Relaxed structures from a DFT study of these cases:
- a single Ir adatom on bare β-Mo2N(001)
- a 2-atom Ir cluster on bare β-Mo2N(001)
- a 3-atom Ir cluster on bare β-Mo2N(001)
- a 4-atom Ir cluster on bare β-Mo2N(001)
- a 5-atom Ir cluster on bare β-Mo2N(001)
- a 6-atom Ir cluster on bare β-Mo2N(001)

They can include metastable forms and reference structures, such as a clean host or a free molecule. Learned potentials proposed many of the starting structures, and made any amorphous part.

A slab (IrMo64N32), relaxed in PBEsol with the first 48 atoms held:
97
Lattice="12.0144 0 0 0 12.0144 0 0 0 24.9" pbc="T T F"
Mo 3.004 0 2
Mo 9.011 0 2
Mo 0 3.004 2
Mo 6.007 3.004 2
Mo 3.004 6.007 2
Mo 9.011 6.007 2
Mo 0 9.011 2
Mo 6.007 9.011 2
N 4.505 1.502 2.11
N 10.513 1.502 2.11
N 1.502 4.505 2.11
N 7.509 4.505 2.11
N 4.505 7.509 2.11
N 10.513 7.509 2.11
N 1.502 10.513 2.11
N 7.509 10.513 2.11
Mo 0 0 2.221
Mo 6.007 0 2.221
Mo 3.004 3.004 2.221
Mo 9.011 3.004 2.221
Mo 0 6.007 2.221
Mo 6.007 6.007 2.221
Mo 3.004 9.011 2.221
Mo 9.011 9.011 2.221
Mo 1.502 1.502 3.975
Mo 7.509 1.502 3.975
Mo 4.505 4.505 3.975
Mo 10.513 4.505 3.975
Mo 1.502 7.509 3.975
Mo 7.509 7.509 3.975
Mo 4.505 10.513 3.975
Mo 10.513 10.513 3.975
N 3.004 0 4.085
N 9.011 0 4.085
N 0 3.004 4.085
N 6.007 3.004 4.085
N 3.004 6.007 4.085
N 9.011 6.007 4.085
N 0 9.011 4.085
N 6.007 9.011 4.085
Mo 4.505 1.502 4.196
Mo 10.513 1.502 4.196
Mo 1.502 4.505 4.196
Mo 7.509 4.505 4.196
Mo 4.505 7.509 4.196
Mo 10.513 7.509 4.196
Mo 1.502 10.513 4.196
Mo 7.509 10.513 4.196
N 1.494 1.51 6.057
N 7.51 1.504 6.056
N 4.505 4.504 6.056
N 10.521 4.497 6.057
N 1.5 7.508 6.056
N 7.514 7.504 6.069
N 4.5 10.518 6.069
N 10.515 10.513 6.056
Mo 5.999 0.002 6.155
Mo 9.047 0.036 6.248
Mo 12.008 0.005 6.158
Mo 2.998 3.01 6.158
Mo 9.016 2.997 6.158
Mo 0.006 6.002 6.158
Mo 2.968 5.971 6.248
Mo 6.015 6.006 6.155
Mo 3.002 9.019 6.155
Mo 6.007 9.011 6.222
Mo 9.012 9.003 6.155
Mo 2.992 0.012 6.262
Mo 0 3.004 6.274
Mo 6.007 3.004 6.275
Mo 9.023 5.995 6.262
Mo 0 9.011 6.275
Mo 4.5 1.492 7.945
Mo 10.505 1.494 7.948
Mo 1.51 4.514 7.948
Mo 7.514 4.516 7.945
Mo 10.502 7.504 7.945
Mo 1.512 10.518 7.945
Mo 1.513 1.491 8.028
Mo 7.527 1.49 8.029
Mo 4.488 4.518 8.029
Mo 10.502 4.516 8.028
Mo 1.515 7.491 8.029
Mo 4.566 7.569 8.029
Mo 7.449 10.453 8.029
Mo 10.5 10.53 8.029
Mo 7.448 7.571 8.076
Mo 4.567 10.451 8.076
N 12.01 0.008 8.32
N 5.998 0.052 8.286
N 2.996 3.008 8.32
N 9.019 2.999 8.32
N 0.004 6 8.32
N 6.016 5.956 8.286
N 2.952 9.02 8.287
N 9.062 9.002 8.287
Ir 6.007 9.011 9.679

A slab (IrMo64N32), relaxed in PBEsol with the first 48 atoms held:
97
Lattice="12.0144 0 0 0 12.0144 0 0 0 24.9" pbc="T T F"
Mo 3.004 0 2
Mo 9.011 0 2
Mo 0 3.004 2
Mo 6.007 3.004 2
Mo 3.004 6.007 2
Mo 9.011 6.007 2
Mo 0 9.011 2
Mo 6.007 9.011 2
N 4.505 1.502 2.11
N 10.513 1.502 2.11
N 1.502 4.505 2.11
N 7.509 4.505 2.11
N 4.505 7.509 2.11
N 10.513 7.509 2.11
N 1.502 10.513 2.11
N 7.509 10.513 2.11
Mo 0 0 2.221
Mo 6.007 0 2.221
Mo 3.004 3.004 2.221
Mo 9.011 3.004 2.221
Mo 0 6.007 2.221
Mo 6.007 6.007 2.221
Mo 3.004 9.011 2.221
Mo 9.011 9.011 2.221
Mo 1.502 1.502 3.975
Mo 7.509 1.502 3.975
Mo 4.505 4.505 3.975
Mo 10.513 4.505 3.975
Mo 1.502 7.509 3.975
Mo 7.509 7.509 3.975
Mo 4.505 10.513 3.975
Mo 10.513 10.513 3.975
N 3.004 0 4.085
N 9.011 0 4.085
N 0 3.004 4.085
N 6.007 3.004 4.085
N 3.004 6.007 4.085
N 9.011 6.007 4.085
N 0 9.011 4.085
N 6.007 9.011 4.085
Mo 4.505 1.502 4.196
Mo 10.513 1.502 4.196
Mo 1.502 4.505 4.196
Mo 7.509 4.505 4.196
Mo 4.505 7.509 4.196
Mo 10.513 7.509 4.196
Mo 1.502 10.513 4.196
Mo 7.509 10.513 4.196
N 7.517 1.493 6.045
N 4.503 10.51 6.049
Mo 12.01 0.018 6.143
N 1.5 1.513 6.058
Mo 3.005 3.014 6.145
Mo 9.058 2.974 6.116
N 4.511 4.507 6.091
N 10.508 4.508 6.053
N 1.5 7.5 6.051
N 7.496 7.493 6.087
Mo 9.028 9.024 6.131
Mo 2.94 9.065 6.101
N 10.517 10.516 6.06
Mo 6.006 2.964 6.245
Mo -0.001 6.002 6.158
Mo 6.009 12.002 6.152
Mo 2.999 0.006 6.256
Mo 9.026 0.008 6.251
Mo 0.004 3.01 6.27
Mo 2.995 5.97 6.294
Mo 5.992 5.992 6.27
Mo 9.002 6.022 6.281
Mo 0 9.024 6.253
Mo 6.011 8.992 6.271
Mo 4.5 1.454 7.914
Mo 10.519 1.5 7.935
Mo 1.488 4.52 7.938
Mo 10.54 7.517 7.915
Mo 4.367 7.648 7.922
Mo 1.489 10.543 7.926
Mo 7.519 10.514 7.908
Mo 7.524 1.446 8.01
Mo 1.49 1.482 8.026
Mo 10.51 4.536 8.025
Mo 1.493 7.521 8.018
Mo 4.503 10.525 8.015
Mo 10.563 10.568 8.031
Mo 4.471 4.264 8.116
Mo 7.478 4.283 8.055
Mo 7.726 7.702 8.077
N 0.013 0.024 8.335
N 2.924 2.941 8.325
N 9.078 2.955 8.289
N 0.003 6.018 8.326
N 2.914 9.101 8.313
N 6.013 12 8.312
N 9.146 9.127 8.35
Ir 5.982 6.352 9.105
N 6.036 4.397 9.325

A slab (IrMo64N32, net moment 1.1 μB), relaxed in r2SCAN+rVV10 with the first 48 atoms held:
97
Lattice="12.0144 0 0 0 12.0144 0 0 0 24.9" pbc="T T F"
Mo 3.004 0 2
Mo 9.011 0 2
Mo 0 3.004 2
Mo 6.007 3.004 2
Mo 3.004 6.007 2
Mo 9.011 6.007 2
Mo 0 9.011 2
Mo 6.007 9.011 2
N 4.505 1.502 2.11
N 10.513 1.502 2.11
N 1.502 4.505 2.11
N 7.509 4.505 2.11
N 4.505 7.509 2.11
N 10.513 7.509 2.11
N 1.502 10.513 2.11
N 7.509 10.513 2.11
Mo 0 0 2.221
Mo 6.007 0 2.221
Mo 3.004 3.004 2.221
Mo 9.011 3.004 2.221
Mo 0 6.007 2.221
Mo 6.007 6.007 2.221
Mo 3.004 9.011 2.221
Mo 9.011 9.011 2.221
Mo 1.502 1.502 3.975
Mo 7.509 1.502 3.975
Mo 4.505 4.505 3.975
Mo 10.513 4.505 3.975
Mo 1.502 7.509 3.975
Mo 7.509 7.509 3.975
Mo 4.505 10.513 3.975
Mo 10.513 10.513 3.975
N 3.004 0 4.085
N 9.011 0 4.085
N 0 3.004 4.085
N 6.007 3.004 4.085
N 3.004 6.007 4.085
N 9.011 6.007 4.085
N 0 9.011 4.085
N 6.007 9.011 4.085
Mo 4.505 1.502 4.196
Mo 10.513 1.502 4.196
Mo 1.502 4.505 4.196
Mo 7.509 4.505 4.196
Mo 4.505 7.509 4.196
Mo 10.513 7.509 4.196
Mo 1.502 10.513 4.196
Mo 7.509 10.513 4.196
N 1.491 1.508 6.071
N 7.507 1.502 6.069
N 4.503 4.501 6.069
N 10.519 4.494 6.071
N 1.497 7.506 6.069
N 7.512 7.502 6.081
N 4.499 10.515 6.081
N 10.512 10.511 6.069
Mo 5.998 -0.001 6.167
Mo 12.006 0.005 6.176
Mo 2.999 3.009 6.176
Mo 9.016 2.995 6.176
Mo 0.006 6.003 6.176
Mo 6.016 6.006 6.17
Mo 3.003 9.02 6.17
Mo 9.01 9.001 6.167
Mo 2.988 0.013 6.29
Mo 9.048 0.037 6.276
Mo 6.005 3 6.308
Mo 12.013 3.002 6.307
Mo 2.962 5.966 6.275
Mo 9.024 5.992 6.29
Mo 6.009 9.012 6.253
Mo 12.011 9.008 6.308
Mo 4.5 1.484 7.965
Mo 10.503 1.492 7.969
Mo 1.509 4.513 7.968
Mo 7.512 4.518 7.964
Mo 10.495 7.503 7.965
Mo 1.515 10.516 7.964
Mo 1.515 1.486 8.057
Mo 7.533 1.49 8.057
Mo 4.48 4.517 8.057
Mo 10.497 4.519 8.057
Mo 1.514 7.483 8.057
Mo 4.557 7.56 8.052
Mo 7.442 7.574 8.102
Mo 4.57 10.445 8.102
Mo 7.454 10.458 8.056
Mo 10.501 10.536 8.057
N 6 0.052 8.318
N 6.013 5.952 8.32
N 2.949 9.017 8.32
N 9.063 9.003 8.318
N 12.01 0.008 8.366
N 2.994 3.006 8.366
N 9.019 3 8.366
N 0.003 5.997 8.365
Ir 6.001 9.005 9.72

A slab (IrMo64N32), relaxed in RPBE with the first 48 atoms held:
97
Lattice="12.0144 0 0 0 12.0144 0 0 0 24.9" pbc="T T F"
Mo 3.004 0 2
Mo 9.011 0 2
Mo 0 3.004 2
Mo 6.007 3.004 2
Mo 3.004 6.007 2
Mo 9.011 6.007 2
Mo 0 9.011 2
Mo 6.007 9.011 2
N 4.505 1.502 2.11
N 10.513 1.502 2.11
N 1.502 4.505 2.11
N 7.509 4.505 2.11
N 4.505 7.509 2.11
N 10.513 7.509 2.11
N 1.502 10.513 2.11
N 7.509 10.513 2.11
Mo 0 0 2.221
Mo 6.007 0 2.221
Mo 3.004 3.004 2.221
Mo 9.011 3.004 2.221
Mo 0 6.007 2.221
Mo 6.007 6.007 2.221
Mo 3.004 9.011 2.221
Mo 9.011 9.011 2.221
Mo 1.502 1.502 3.975
Mo 7.509 1.502 3.975
Mo 4.505 4.505 3.975
Mo 10.513 4.505 3.975
Mo 1.502 7.509 3.975
Mo 7.509 7.509 3.975
Mo 4.505 10.513 3.975
Mo 10.513 10.513 3.975
N 3.004 0 4.085
N 9.011 0 4.085
N 0 3.004 4.085
N 6.007 3.004 4.085
N 3.004 6.007 4.085
N 9.011 6.007 4.085
N 0 9.011 4.085
N 6.007 9.011 4.085
Mo 4.505 1.502 4.196
Mo 10.513 1.502 4.196
Mo 1.502 4.505 4.196
Mo 7.509 4.505 4.196
Mo 4.505 7.509 4.196
Mo 10.513 7.509 4.196
Mo 1.502 10.513 4.196
Mo 7.509 10.513 4.196
N 1.495 1.509 6.124
N 7.507 1.502 6.122
N 4.507 4.505 6.123
N 10.52 4.498 6.124
N 1.501 7.511 6.122
N 7.513 7.505 6.137
N 4.502 10.516 6.137
N 10.513 10.511 6.123
Mo 12.008 0.004 6.246
Mo 3 3.01 6.246
Mo 9.015 2.997 6.246
Mo 0.007 6.003 6.246
Mo 2.992 0.012 6.347
Mo 9.047 0.036 6.328
Mo 2.968 5.971 6.328
Mo 6.016 6.011 6.254
Mo 9.023 5.995 6.347
Mo 3.008 9.019 6.254
Mo 6.007 9.011 6.303
Mo 9.007 9.003 6.254
Mo 5.999 12.01 6.254
Mo 0 3.004 6.358
Mo 6.007 3.004 6.361
Mo 0 9.011 6.361
Mo 1.513 1.491 8.133
Mo 4.5 1.493 8.065
Mo 7.533 1.491 8.134
Mo 10.503 1.492 8.065
Mo 1.512 4.515 8.065
Mo 4.482 4.517 8.134
Mo 7.515 4.514 8.065
Mo 10.502 4.516 8.133
Mo 1.513 7.486 8.134
Mo 10.504 7.503 8.065
Mo 1.511 10.519 8.065
Mo 10.501 10.536 8.134
Mo 4.574 7.578 8.159
Mo 7.441 7.578 8.191
Mo 4.574 10.444 8.191
Mo 7.44 10.444 8.159
N 6 0.06 8.44
N 6.015 5.947 8.44
N 2.944 9.018 8.44
N 9.071 9.003 8.441
N 12.01 0.011 8.477
N 2.993 3.008 8.477
N 9.022 2.999 8.477
N 0.005 5.996 8.477
Ir 6.007 9.011 9.883

A slab (Ir2Mo64N32), relaxed in PBEsol with the first 48 atoms held:
98
Lattice="12.0144 0 0 0 12.0144 0 0 0 24.9" pbc="T T F"
Mo 3.004 0 2
Mo 9.011 0 2
Mo 0 3.004 2
Mo 6.007 3.004 2
Mo 3.004 6.007 2
Mo 9.011 6.007 2
Mo 0 9.011 2
Mo 6.007 9.011 2
N 4.505 1.502 2.11
N 10.513 1.502 2.11
N 1.502 4.505 2.11
N 7.509 4.505 2.11
N 4.505 7.509 2.11
N 10.513 7.509 2.11
N 1.502 10.513 2.11
N 7.509 10.513 2.11
Mo 0 0 2.221
Mo 6.007 0 2.221
Mo 3.004 3.004 2.221
Mo 9.011 3.004 2.221
Mo 0 6.007 2.221
Mo 6.007 6.007 2.221
Mo 3.004 9.011 2.221
Mo 9.011 9.011 2.221
Mo 1.502 1.502 3.975
Mo 7.509 1.502 3.975
Mo 4.505 4.505 3.975
Mo 10.513 4.505 3.975
Mo 1.502 7.509 3.975
Mo 7.509 7.509 3.975
Mo 4.505 10.513 3.975
Mo 10.513 10.513 3.975
N 3.004 0 4.085
N 9.011 0 4.085
N 0 3.004 4.085
N 6.007 3.004 4.085
N 3.004 6.007 4.085
N 9.011 6.007 4.085
N 0 9.011 4.085
N 6.007 9.011 4.085
Mo 4.505 1.502 4.196
Mo 10.513 1.502 4.196
Mo 1.502 4.505 4.196
Mo 7.509 4.505 4.196
Mo 4.505 7.509 4.196
Mo 10.513 7.509 4.196
Mo 1.502 10.513 4.196
Mo 7.509 10.513 4.196
N 7.509 1.505 6.048
N 1.504 1.517 6.115
N 4.506 4.514 6.067
N 10.501 4.519 6.058
N 1.496 7.517 6.051
N 7.512 7.506 6.056
Mo 3.022 9.002 6.142
Mo 9.007 9.014 6.144
N 4.51 10.513 6.051
N 10.51 10.515 6.052
Mo -0.001 12.009 6.135
Mo 6.047 11.96 6.114
Mo 3.012 0.02 6.248
Mo 3.043 2.987 6.177
Mo 9.006 3.01 6.157
Mo 6.003 6 6.163
Mo 11.963 6.052 6.152
Mo 6.019 8.992 6.249
Mo 11.979 8.994 6.245
Mo 6.025 3.029 6.261
Mo 11.995 3.017 6.263
Mo 3.021 6.041 6.251
Mo 9.006 6.018 6.264
Mo 9.003 12.009 6.256
Mo 10.516 1.536 7.933
Mo 7.504 4.509 7.944
Mo 1.383 4.611 7.934
Mo 4.509 7.498 7.949
Mo 7.519 10.504 7.945
Mo 7.513 1.54 8.02
Mo 10.502 4.523 8.03
Mo 1.473 7.511 8.021
Mo 7.52 7.534 8.028
Mo 10.487 7.551 7.951
Mo 1.532 10.496 8.025
Mo 10.491 10.51 8.023
Mo 1.393 1.336 8.14
Mo 4.622 1.356 8.111
Mo 4.613 4.569 8.064
Mo 4.456 10.523 8.06
N 2.915 3.454 8.164
N 9.008 3.021 8.315
N 11.906 6.101 8.345
N 3.015 8.941 8.265
N 9.002 9.022 8.327
N 6.105 11.964 8.269
N 11.915 11.978 8.299
N 6.083 6.065 8.35
Ir 2.97 11.995 9.603
Ir 3.113 2.472 9.8

A slab (Ir2Mo64N32), relaxed in PBEsol with the first 48 atoms held:
98
Lattice="12.0144 0 0 0 12.0144 0 0 0 24.9" pbc="T T F"
Mo 3.004 0 2
Mo 9.011 0 2
Mo 0 3.004 2
Mo 6.007 3.004 2
Mo 3.004 6.007 2
Mo 9.011 6.007 2
Mo 0 9.011 2
Mo 6.007 9.011 2
N 4.505 1.502 2.11
N 10.513 1.502 2.11
N 1.502 4.505 2.11
N 7.509 4.505 2.11
N 4.505 7.509 2.11
N 10.513 7.509 2.11
N 1.502 10.513 2.11
N 7.509 10.513 2.11
Mo 0 0 2.221
Mo 6.007 0 2.221
Mo 3.004 3.004 2.221
Mo 9.011 3.004 2.221
Mo 0 6.007 2.221
Mo 6.007 6.007 2.221
Mo 3.004 9.011 2.221
Mo 9.011 9.011 2.221
Mo 1.502 1.502 3.975
Mo 7.509 1.502 3.975
Mo 4.505 4.505 3.975
Mo 10.513 4.505 3.975
Mo 1.502 7.509 3.975
Mo 7.509 7.509 3.975
Mo 4.505 10.513 3.975
Mo 10.513 10.513 3.975
N 3.004 0 4.085
N 9.011 0 4.085
N 0 3.004 4.085
N 6.007 3.004 4.085
N 3.004 6.007 4.085
N 9.011 6.007 4.085
N 0 9.011 4.085
N 6.007 9.011 4.085
Mo 4.505 1.502 4.196
Mo 10.513 1.502 4.196
Mo 1.502 4.505 4.196
Mo 7.509 4.505 4.196
Mo 4.505 7.509 4.196
Mo 10.513 7.509 4.196
Mo 1.502 10.513 4.196
Mo 7.509 10.513 4.196
N 7.505 1.501 6.048
N 1.496 7.507 6.049
N 4.491 10.522 6.044
N 1.502 1.499 6.053
Mo 3.001 2.983 6.144
Mo 9.064 2.967 6.14
N 4.5 4.511 6.063
N 10.508 4.508 6.074
N 7.496 7.52 6.079
Mo 2.977 9.032 6.119
Mo 9.046 9.03 6.11
N 10.524 10.523 6.051
Mo 0.019 12.004 6.139
Mo 5.995 0.007 6.151
Mo 5.94 2.947 6.234
Mo 9.017 6.043 6.235
Mo 12.007 6.001 6.164
Mo 0.029 9.036 6.25
Mo 9.023 0.018 6.256
Mo -0.001 2.99 6.258
Mo 2.988 5.999 6.272
Mo 5.984 5.998 6.254
Mo 5.984 9.016 6.256
Mo 2.995 12.01 6.265
Mo 4.506 1.5 7.938
Mo 10.539 1.473 7.944
Mo 1.479 4.481 7.947
Mo 1.498 10.499 7.948
Mo 7.5 10.555 7.923
Mo 1.466 1.479 8.026
Mo 7.494 1.532 8.016
Mo 4.378 4.391 8.045
Mo 7.614 4.406 8
Mo 10.464 7.415 8.025
Mo 1.499 7.495 8.022
Mo 4.52 10.516 8.015
Mo 10.556 10.553 8.019
Mo 10.439 4.573 8.077
Mo 4.474 7.635 8.059
Mo 7.705 7.745 8.08
N 5.999 0.014 8.305
N 2.918 2.916 8.335
N 9.11 2.893 8.294
N 5.979 5.533 8.321
N 0.05 5.991 8.303
N 2.968 9.04 8.303
N 9.109 9.152 8.282
N 0.031 11.999 8.332
Ir 8.681 6.029 9.614
Ir 6.067 6.835 9.737

A slab (Ir2Mo64N32), relaxed in PBEsol with the first 48 atoms held:
98
Lattice="12.0144 0 0 0 12.0144 0 0 0 24.9" pbc="T T F"
Mo 3.004 0 2
Mo 9.011 0 2
Mo 0 3.004 2
Mo 6.007 3.004 2
Mo 3.004 6.007 2
Mo 9.011 6.007 2
Mo 0 9.011 2
Mo 6.007 9.011 2
N 4.505 1.502 2.11
N 10.513 1.502 2.11
N 1.502 4.505 2.11
N 7.509 4.505 2.11
N 4.505 7.509 2.11
N 10.513 7.509 2.11
N 1.502 10.513 2.11
N 7.509 10.513 2.11
Mo 0 0 2.221
Mo 6.007 0 2.221
Mo 3.004 3.004 2.221
Mo 9.011 3.004 2.221
Mo 0 6.007 2.221
Mo 6.007 6.007 2.221
Mo 3.004 9.011 2.221
Mo 9.011 9.011 2.221
Mo 1.502 1.502 3.975
Mo 7.509 1.502 3.975
Mo 4.505 4.505 3.975
Mo 10.513 4.505 3.975
Mo 1.502 7.509 3.975
Mo 7.509 7.509 3.975
Mo 4.505 10.513 3.975
Mo 10.513 10.513 3.975
N 3.004 0 4.085
N 9.011 0 4.085
N 0 3.004 4.085
N 6.007 3.004 4.085
N 3.004 6.007 4.085
N 9.011 6.007 4.085
N 0 9.011 4.085
N 6.007 9.011 4.085
Mo 4.505 1.502 4.196
Mo 10.513 1.502 4.196
Mo 1.502 4.505 4.196
Mo 7.509 4.505 4.196
Mo 4.505 7.509 4.196
Mo 10.513 7.509 4.196
Mo 1.502 10.513 4.196
Mo 7.509 10.513 4.196
N 7.513 1.506 6.047
N 4.511 10.515 6.05
N 1.505 1.516 6.115
N 4.505 4.511 6.07
N 10.502 4.521 6.059
Mo 11.966 6.05 6.147
N 1.499 7.519 6.051
N 7.512 7.504 6.054
Mo 3.016 9.008 6.143
Mo 9.007 9.014 6.14
N 10.511 10.515 6.051
Mo 0.004 12.009 6.137
Mo 6.044 11.967 6.103
Mo 3.042 2.987 6.181
Mo 9.008 3.011 6.158
Mo 6 6.001 6.16
Mo 6.02 8.988 6.25
Mo 11.987 9.001 6.244
Mo 3.012 0.018 6.253
Mo 6.022 3.023 6.26
Mo 11.992 3.018 6.264
Mo 3.023 6.042 6.253
Mo 9.004 6.017 6.264
Mo 9.007 12.009 6.258
Mo 10.52 1.537 7.925
Mo 7.5 4.508 7.935
Mo 1.371 4.614 7.925
Mo 4.509 7.494 7.938
Mo 10.486 7.548 7.939
Mo 7.522 10.5 7.934
Mo 7.519 1.539 8.016
Mo 10.492 4.524 8.027
Mo 1.475 7.516 8.017
Mo 7.52 7.526 8.024
Mo 1.534 10.5 8.025
Mo 10.498 10.511 8.019
Mo 1.403 1.349 8.14
Mo 4.635 1.354 8.102
Mo 4.608 4.557 8.067
Mo 4.458 10.505 8.053
N 2.891 3.454 8.172
N 9.006 3.02 8.32
N 6.077 6.058 8.349
N 11.903 6.103 8.345
N 3.016 8.937 8.273
N 9.005 9.021 8.324
N 6.11 11.955 8.26
N 11.921 11.988 8.299
Ir 2.969 11.994 9.583
Ir 3.173 2.466 9.793

A slab (Ir2Mo64N32), relaxed in PBEsol with the first 48 atoms held:
98
Lattice="12.0144 0 0 0 12.0144 0 0 0 24.9" pbc="T T F"
Mo 3.004 0 2
Mo 9.011 0 2
Mo 0 3.004 2
Mo 6.007 3.004 2
Mo 3.004 6.007 2
Mo 9.011 6.007 2
Mo 0 9.011 2
Mo 6.007 9.011 2
N 4.505 1.502 2.11
N 10.513 1.502 2.11
N 1.502 4.505 2.11
N 7.509 4.505 2.11
N 4.505 7.509 2.11
N 10.513 7.509 2.11
N 1.502 10.513 2.11
N 7.509 10.513 2.11
Mo 0 0 2.221
Mo 6.007 0 2.221
Mo 3.004 3.004 2.221
Mo 9.011 3.004 2.221
Mo 0 6.007 2.221
Mo 6.007 6.007 2.221
Mo 3.004 9.011 2.221
Mo 9.011 9.011 2.221
Mo 1.502 1.502 3.975
Mo 7.509 1.502 3.975
Mo 4.505 4.505 3.975
Mo 10.513 4.505 3.975
Mo 1.502 7.509 3.975
Mo 7.509 7.509 3.975
Mo 4.505 10.513 3.975
Mo 10.513 10.513 3.975
N 3.004 0 4.085
N 9.011 0 4.085
N 0 3.004 4.085
N 6.007 3.004 4.085
N 3.004 6.007 4.085
N 9.011 6.007 4.085
N 0 9.011 4.085
N 6.007 9.011 4.085
Mo 4.505 1.502 4.196
Mo 10.513 1.502 4.196
Mo 1.502 4.505 4.196
Mo 7.509 4.505 4.196
Mo 4.505 7.509 4.196
Mo 10.513 7.509 4.196
Mo 1.502 10.513 4.196
Mo 7.509 10.513 4.196
N 10.512 10.521 6.042
N 1.519 1.489 6.052
N 7.506 1.495 6.055
Mo 3.056 2.965 6.139
Mo 9.002 2.993 6.142
N 4.504 4.506 6.059
N 10.528 4.488 6.061
N 1.495 7.491 6.105
N 7.506 7.504 6.063
Mo 3.011 9.014 6.14
Mo 8.951 9.061 6.094
N 4.504 10.512 6.051
Mo 6.008 12.01 6.135
Mo 0.005 0.006 6.152
Mo 0.014 2.973 6.242
Mo 6.013 6.013 6.169
Mo 8.998 5.971 6.226
Mo 3.016 -0.001 6.259
Mo 5.998 2.981 6.253
Mo 3.005 6.024 6.298
Mo 12.012 5.974 6.288
Mo 0.048 9.041 6.251
Mo 6.002 9.016 6.254
Mo 9.008 12.011 6.256
Mo 4.538 1.486 7.937
Mo 10.52 1.493 7.933
Mo 4.513 7.5 7.945
Mo 1.501 10.531 7.93
Mo 7.49 10.534 7.93
Mo 1.512 1.508 8.017
Mo 7.47 1.459 8.024
Mo 1.619 4.38 7.961
Mo 4.534 4.486 8.028
Mo 7.557 4.557 8.024
Mo 10.366 7.701 8.027
Mo 4.535 10.529 8.02
Mo 10.551 10.525 8.013
Mo 10.328 4.359 8.069
Mo 7.573 7.396 8.071
Mo 1.595 7.743 8.126
N 8.923 9.133 8.246
N 0.017 0.012 8.31
N 3.118 2.914 8.347
N 8.909 2.87 8.306
N 5.963 6.011 8.313
N 3.087 9.096 8.346
N 5.992 12.006 8.335
N 0.036 5.406 8.355
Ir 9.322 6.115 9.621
Ir 11.986 6.785 9.677

A slab (Ir2Mo64N32, net moment 0.9 μB), relaxed in PBEsol with the first 48 atoms held:
98
Lattice="12.0144 0 0 0 12.0144 0 0 0 24.9" pbc="T T F"
Mo 3.004 0 2
Mo 9.011 0 2
Mo 0 3.004 2
Mo 6.007 3.004 2
Mo 3.004 6.007 2
Mo 9.011 6.007 2
Mo 0 9.011 2
Mo 6.007 9.011 2
N 4.505 1.502 2.11
N 10.513 1.502 2.11
N 1.502 4.505 2.11
N 7.509 4.505 2.11
N 4.505 7.509 2.11
N 10.513 7.509 2.11
N 1.502 10.513 2.11
N 7.509 10.513 2.11
Mo 0 0 2.221
Mo 6.007 0 2.221
Mo 3.004 3.004 2.221
Mo 9.011 3.004 2.221
Mo 0 6.007 2.221
Mo 6.007 6.007 2.221
Mo 3.004 9.011 2.221
Mo 9.011 9.011 2.221
Mo 1.502 1.502 3.975
Mo 7.509 1.502 3.975
Mo 4.505 4.505 3.975
Mo 10.513 4.505 3.975
Mo 1.502 7.509 3.975
Mo 7.509 7.509 3.975
Mo 4.505 10.513 3.975
Mo 10.513 10.513 3.975
N 3.004 0 4.085
N 9.011 0 4.085
N 0 3.004 4.085
N 6.007 3.004 4.085
N 3.004 6.007 4.085
N 9.011 6.007 4.085
N 0 9.011 4.085
N 6.007 9.011 4.085
Mo 4.505 1.502 4.196
Mo 10.513 1.502 4.196
Mo 1.502 4.505 4.196
Mo 7.509 4.505 4.196
Mo 4.505 7.509 4.196
Mo 10.513 7.509 4.196
Mo 1.502 10.513 4.196
Mo 7.509 10.513 4.196
Mo 0.005 0.006 6.147
N 1.501 1.503 6.063
N 7.508 1.504 6.054
Mo 2.998 2.998 6.148
N 4.507 4.505 6.054
N 10.503 4.516 6.056
N 1.5 7.51 6.053
N 7.519 7.499 6.056
Mo 3.01 9.016 6.147
N 4.506 10.512 6.063
N 10.514 10.511 6.053
Mo 6.002 12.009 6.148
Mo 6.043 3.039 6.247
Mo 9.002 3.01 6.157
Mo 6.014 5.998 6.157
Mo 12.007 6.017 6.157
Mo 9.02 9.004 6.157
Mo 11.978 8.974 6.247
Mo 3.004 0.001 6.262
Mo 9.011 0.001 6.267
Mo 11.998 3.02 6.257
Mo 3.004 6.008 6.268
Mo 9.011 6.007 6.275
Mo 6.023 8.994 6.257
Mo 10.511 1.506 7.935
Mo 1.498 4.506 7.935
Mo 7.502 4.498 7.943
Mo 4.509 7.508 7.936
Mo 10.519 7.516 7.943
Mo 7.511 10.508 7.935
Mo 4.475 1.472 8.026
Mo 7.517 1.512 8.026
Mo 4.516 4.514 8.026
Mo 10.53 4.489 8.027
Mo 1.491 7.5 8.026
Mo 7.492 7.526 8.026
Mo 1.532 10.543 8.026
Mo 10.504 10.502 8.026
Mo 1.526 1.478 8.072
Mo 4.484 10.538 8.071
N 11.957 0.009 8.268
N 9.008 3.015 8.322
N 2.995 3.061 8.269
N 6.018 6.004 8.322
N 12.003 6.01 8.322
N 3.013 8.954 8.267
N 9.014 9 8.322
N 6.064 12.006 8.27
Ir 3.002 12.013 9.594
Ir 2.999 12.008 11.832
